Relaxed crystal structures

ScCuGe (P-62m), relaxed in r2SCAN+rVV10:
{"group": "P-62m", "cell": {"a": 6.472, "c": 3.952}, "sites": [["Sc", "3f", 0.4283, 0, 0], ["Cu", "3g", 0.7576, 0, 0.5], ["Ge", "1a", 0, 0, 0], ["Ge", "2d", "1/3", "2/3", 0.5]]}

Sc2AlSi2 (P4/mbm), relaxed in r2SCAN+rVV10:
{"group": "P4/mbm", "cell": {"a": 6.574, "c": 3.988}, "sites": [["Sc", "4g", 0.1758, 0.6758, 0], ["Al", "2b", 0, 0, 0.5], ["Si", "4h", 0.3739, 0.8739, 0.5]]}

Sc5Co2In4 (Pbam), relaxed in r2SCAN+rVV10:
{"group": "Pbam", "cell": {"a": 7.555, "b": 17.277, "c": 3.286}, "sites": [["Sc", "2a", 0, 0, 0], ["Sc", "4g", 0.1259, 0.4122, 0], ["Sc", "4g", 0.2438, 0.7215, 0], ["Co", "4h", 0.0376, 0.306, 0.5], ["In", "4h", 0.0673, 0.8475, 0.5], ["In", "4h", 0.2005, 0.5691, 0.5]]}

Sc2FeSi2 (C2/m), relaxed in r2SCAN+rVV10:
{"group": "C2/m", "cell": {"a": 9.87, "b": 3.978, "c": 9.447, "beta": 118.21}, "sites": [["Sc", "4i", 0.0026, 0, 0.3281], ["Sc", "4i", 0.1861, 0, 0.1065], ["Fe", "4i", 0.274, 0, 0.6329], ["Si", "4i", 0.3556, 0, 0.4347], ["Si", "4i", 0.4892, 0, 0.122]]}

Sc2NiSi2 (C2/m), relaxed in r2SCAN+rVV10:
{"group": "C2/m", "cell": {"a": 9.704, "b": 3.971, "c": 9.417, "beta": 118.11}, "sites": [["Sc", "4i", 0.0021, 0, 0.3265], ["Sc", "4i", 0.1856, 0, 0.1025], ["Ni", "4i", 0.2749, 0, 0.64], ["Si", "4i", 0.3555, 0, 0.435], ["Si", "4i", 0.4871, 0, 0.122]]}

ScNi2In (Fm-3m), relaxed in r2SCAN+rVV10:
{"group": "Fm-3m", "cell": {"a": 6.197}, "sites": [["Sc", "4a", 0, 0, 0], ["Ni", "8c", 0.25, 0.25, 0.25], ["In", "4b", 0.5, 0.5, 0.5]]}

ScPdSn (P-62c), relaxed in r2SCAN+rVV10:
{"group": "P-62c", "cell": {"a": 7.468, "c": 7.151}, "sites": [["Sc", "6h", 0.0148, 0.4005, 0.25], ["Pd", "2b", 0, 0, 0.25], ["Pd", "4f", "1/3", "2/3", 0.5319], ["Sn", "6g", 0.7248, 0, 0]]}
